Relaxed structures: Fm-3m SrCl2(111) on P63/mmc LaSeF(0001)

3 cells of SrCl2(111) on 4 of LaSeF(0001), with [11-2] along [11-20]; the film is strained by −1.4% and −1.4% in the plane and +1.9% along its normal. The learned potential PET-MAD placed the film on the substrate, for up to three pairs of terminations. DFT then relaxed up to 6 Å on each side of the interface, with the rest of the substrate held and the rest of the film rigid, and the same atoms of each slab alone.

The interface (30 Cl, 20 F, 20 La, 20 Se and 15 Sr atoms), relaxed in r2SCAN+rVV10:
105
Lattice="-8.4107 0 0 4.2054 -7.2839 0 0 0 56" pbc="T T F"
F -3.636 -4.532 7.053
F -5.739 -0.89 7.053
La -2.314 -6.198 8.162
La -4.417 -2.556 8.162
Se -2.137 -3.663 9.759
Se 2.102 -3.642 9.836
Se -4.24 -0.021 9.759
Se -0.001 0 9.836
F 2.086 -6.084 11.832
La 0.014 -4.853 11.83
F -0.017 -2.442 11.832
La -2.089 -1.211 11.83
F -2.073 -6.056 11.869
La -4.209 -4.862 11.852
F -4.175 -2.413 11.869
La -6.312 -1.221 11.852
Se -2.103 -3.642 13.9
Se 2.103 -3.642 13.9
Se -4.205 0 13.9
Se 0 0 13.9
La -2.103 -6.07 15.948
La 2.103 -6.07 15.948
F -4.205 -4.856 15.948
F 0 -4.856 15.948
La -4.205 -2.428 15.948
La 0 -2.428 15.948
F -6.308 -1.214 15.948
F -2.103 -1.214 15.948
Se -2.103 -3.642 17.996
Se 2.103 -3.642 17.996
Se -4.205 0 17.996
Se 0 0 17.996
F -2.103 -6.07 20.045
F 2.103 -6.07 20.045
La -4.205 -4.856 20.045
La 0 -4.856 20.045
F -4.205 -2.428 20.045
F 0 -2.428 20.045
La -6.308 -1.214 20.045
La -2.103 -1.214 20.045
Se -2.103 -3.642 22.093
Se 2.103 -3.642 22.093
Se -4.205 0 22.093
Se 0 0 22.093
La -2.089 -6.062 24.145
La 2.09 -6.085 24.133
F -6.324 -1.249 24.149
F -4.255 -4.858 24.178
F 0.036 -4.84 24.161
La -4.189 -2.419 24.153
La -0.017 -2.435 24.157
F -2.088 -1.205 24.159
Se 0.001 -7.267 26.166
Se -2.097 -3.661 26.178
Se -8.36 -0.008 26.185
Se 2.082 -3.612 26.316
La -4.101 -4.791 27.776
La -6.086 -1.084 27.87
F -4.417 -2.576 28.935
F -3.217 -6.678 29.115
Cl -0.703 -2.37 30.174
Cl -0.637 -7.124 30.328
Cl -5.254 -4.898 30.489
Sr -3.597 -2.317 31.265
Sr -3.685 -7.219 31.45
Sr 0.49 -4.713 31.552
Cl -2.299 -4.752 32.407
Cl -6.397 -2.296 32.43
Cl 1.957 -7.271 32.529
Cl -3.631 -7.194 34.483
Cl 0.545 -4.757 34.474
Cl -3.655 -2.372 34.472
Sr 1.959 -7.202 35.514
Sr -2.246 -4.774 35.514
Sr -6.452 -2.346 35.514
Cl -0.845 -7.202 36.555
Cl -5.05 -4.774 36.555
Cl -0.845 -2.346 36.555
Cl 1.959 -7.202 38.566
Cl -2.246 -4.774 38.566
Cl -6.452 -2.346 38.566
Sr -0.844 -7.202 39.608
Sr -5.05 -4.774 39.608
Sr -0.844 -2.346 39.608
Cl -3.648 -7.202 40.65
Cl 0.557 -4.774 40.65
Cl -3.648 -2.346 40.65
Cl -0.845 -7.202 42.661
Cl -5.05 -4.774 42.661
Cl -0.845 -2.346 42.661
Sr -3.648 -7.202 43.703
Sr 0.557 -4.774 43.703
Sr -3.648 -2.346 43.703
Cl 1.957 -7.203 44.739
Cl -2.249 -4.775 44.739
Cl -6.454 -2.347 44.739
Cl -3.642 -7.199 46.734
Cl 0.563 -4.771 46.734
Cl -3.642 -2.343 46.734
Sr 1.963 -7.201 47.772
Sr -2.242 -4.773 47.772
Sr -6.447 -2.345 47.772
Cl -0.837 -7.196 48.916
Cl -5.042 -4.768 48.916
Cl -0.836 -2.341 48.916

The strained slab of Fm-3m SrCl2(111) alone (30 Cl and 15 Sr atoms), relaxed in r2SCAN+rVV10:
45
Lattice="-8.4107 0 0 4.2054 -7.2839 0 0 0 32" pbc="T T F"
Cl -0.842 -7.214 6.693
Cl -5.047 -4.786 6.693
Cl -0.842 -2.358 6.693
Sr -3.646 -7.213 7.836
Sr 0.559 -4.785 7.836
Sr -3.646 -2.357 7.836
Cl 1.961 -7.213 8.873
Cl -2.244 -4.786 8.873
Cl -6.45 -2.358 8.873
Cl -3.646 -7.213 10.869
Cl 0.559 -4.785 10.869
Cl -3.646 -2.357 10.869
Sr 1.961 -7.213 11.905
Sr -2.244 -4.785 11.905
Sr -6.449 -2.357 11.905
Cl -0.843 -7.214 12.946
Cl -5.048 -4.786 12.946
Cl -0.843 -2.358 12.946
Cl 1.961 -7.214 14.957
Cl -2.244 -4.786 14.957
Cl -6.45 -2.358 14.957
Sr -0.842 -7.213 15.999
Sr -5.048 -4.785 15.999
Sr -0.842 -2.357 15.999
Cl -3.646 -7.214 17.041
Cl 0.559 -4.786 17.041
Cl -3.646 -2.358 17.041
Cl -0.843 -7.214 19.052
Cl -5.048 -4.786 19.052
Cl -0.843 -2.358 19.052
Sr -3.646 -7.213 20.094
Sr 0.559 -4.785 20.094
Sr -3.646 -2.357 20.094
Cl 1.959 -7.215 21.13
Cl -2.246 -4.787 21.13
Cl -6.452 -2.359 21.13
Cl -3.64 -7.211 23.125
Cl 0.565 -4.783 23.125
Cl -3.64 -2.355 23.125
Sr 1.966 -7.213 24.163
Sr -2.24 -4.785 24.163
Sr -6.445 -2.357 24.163
Cl -0.834 -7.208 25.307
Cl -5.04 -4.78 25.307
Cl -0.834 -2.352 25.307
